Relaxed structures: CuCr5Se8

One point defect at a time was put into CuCr5Se8: Cr vacancy (6-fold site); Se vacancy (next to 3 Cr and 1 Cu). The perfect cell has 28 atoms. Its lattice was held, and the atoms relaxed.

CuCr5Se8 (I-4m2), spin-polarized, relaxed in r2SCAN:
{"group": "I-4m2", "cell": {"a": 7.417, "c": 10.489}, "sites": [["Cr", "2c", 0, 0.5, 0.25], ["Cr", "8i", 0, 0.255, 0.6274], ["Cu", "2a", 0, 0, 0], ["Se", "8i", 0, 0.2315, 0.3838], ["Se", "8i", 0, 0.2649, 0.8676]]}

A neutral Cr vacancy (6-fold site) in CuCr5Se8 (I-4m2), 28-atom cell, spin-polarized, relaxed in r2SCAN:
27
Lattice="5.2445 0 5.2445 5.2445 0 -5.2445 0 10.489 0" pbc="T T T"
Cr 3.922 6.56 -3.906
Se 3.855 9.095 -3.847
Cr 6.58 1.368 -1.364
Se 3.864 6.622 -1.38
Se 1.398 9.095 -1.389
Se 6.656 3.828 -1.338
Cr 1.338 6.56 -1.322
Cr 3.91 9.145 -1.335
Se 4.015 1.221 -1.229
Se 6.469 9.278 -1.217
Cu 0.025 0.009 0.025
Cu 5.274 5.181 0.03
Se 6.462 1.236 1.217
Se 9.181 4.03 1.201
Se 1.199 6.545 1.199
Se 4.027 9.278 1.225
Cr 3.88 1.368 1.336
Cr 6.588 9.163 1.344
Se 1.419 1.313 1.419
Se 3.906 3.828 1.412
Se 6.643 6.647 1.398
Cr 7.86 2.682 2.615
Cr 2.592 7.84 2.592
Se 3.852 1.391 3.852
Cr 3.891 3.91 3.891
Se 6.446 4.03 3.937
Se 4.03 6.474 4.03

A neutral Cr vacancy (6-fold site) in CuCr5Se8 (I-4m2), 28-atom cell, spin-polarized, relaxed in PBEsol:
27
Lattice="5.162 0 5.162 5.162 0 -5.162 0 10.3239 0" pbc="T T T"
Cr 3.86 6.453 -3.834
Se 3.8 8.946 -3.79
Cr 6.48 1.368 -1.359
Se 1.372 8.946 -1.362
Se 6.553 3.771 -1.343
Cr 1.328 6.453 -1.302
Se 3.813 6.51 -1.349
Cr 3.844 8.995 -1.318
Se 3.953 1.21 -1.208
Se 6.37 9.136 -1.197
Cu 0.021 0 0.021
Cu 5.197 5.099 0.035
Se 6.36 1.224 1.198
Se 9.037 3.962 1.181
Se 1.185 6.436 1.185
Se 3.965 9.136 1.208
Cr 3.803 1.368 1.318
Cr 6.492 9.015 1.33
Se 1.398 1.298 1.398
Se 3.819 3.771 1.391
Se 6.539 6.539 1.377
Cr 7.739 2.635 2.577
Cr 2.557 7.723 2.557
Se 3.795 1.367 3.795
Cr 3.821 3.841 3.821
Se 6.343 3.962 3.875
Se 3.962 6.364 3.962

A neutral Se vacancy (next to 3 Cr and 1 Cu) in CuCr5Se8 (I-4m2), 28-atom cell, spin-polarized, relaxed in r2SCAN:
27
Lattice="5.2445 0 5.2445 5.2445 0 -5.2445 0 10.489 0" pbc="T T T"
Cr 3.902 6.566 -3.898
Se 3.836 9.077 -3.836
Se 6.647 3.851 -1.395
Se 3.865 6.601 -1.38
Se 1.409 9.077 -1.409
Se 3.943 1.199 -1.302
Cr 6.419 1.363 -1.334
Cr 1.346 6.566 -1.342
Cr 3.918 9.117 -1.326
Se 6.473 9.322 -1.216
Cu 5.257 5.226 0.013
Cu 0.354 10.146 0.354
Se 6.434 1.231 1.189
Cr 3.91 1.363 1.175
Se 9.269 4.011 1.158
Se 1.211 6.453 1.211
Se 4.028 9.322 1.228
Cr 1.32 3.935 1.32
Cr 6.559 9.159 1.314
Se 1.434 1.41 1.434
Se 3.849 3.851 1.403
Se 6.629 6.637 1.384
Cr 7.829 2.667 2.584
Cr 2.6 7.889 2.6
Cr 3.886 4.097 3.886
Se 6.403 4.011 4.024
Se 4.034 6.556 4.034

A neutral Se vacancy (next to 3 Cr and 1 Cu) in CuCr5Se8 (I-4m2), 28-atom cell, spin-polarized, relaxed in PBEsol:
27
Lattice="5.162 0 5.162 5.162 0 -5.162 0 10.3239 0" pbc="T T T"
Cr 3.837 6.467 -3.832
Se 6.545 3.791 -1.368
Se 3.806 6.49 -1.356
Se 3.879 1.166 -1.283
Cr 6.327 1.344 -1.311
Cr 1.33 6.467 -1.325
Cr 3.853 8.963 -1.309
Se 6.371 9.17 -1.202
Cu 5.174 5.136 0.012
Cu 0.327 10.014 0.327
Se 9.122 3.952 1.149
Se 6.343 1.199 1.181
Cr 3.851 1.344 1.165
Se 1.191 6.364 1.191
Se 3.96 9.17 1.209
Cr 1.304 3.881 1.304
Cr 6.453 9 1.291
Se 1.413 1.397 1.413
Se 3.794 3.791 1.383
Se 6.522 6.524 1.36
Se 8.929 8.939 1.382
Cr 7.71 2.623 2.548
Cr 2.559 7.765 2.559
Cr 3.825 4.025 3.825
Se 6.544 8.939 3.767
Se 6.311 3.952 3.96
Se 3.972 6.461 3.972
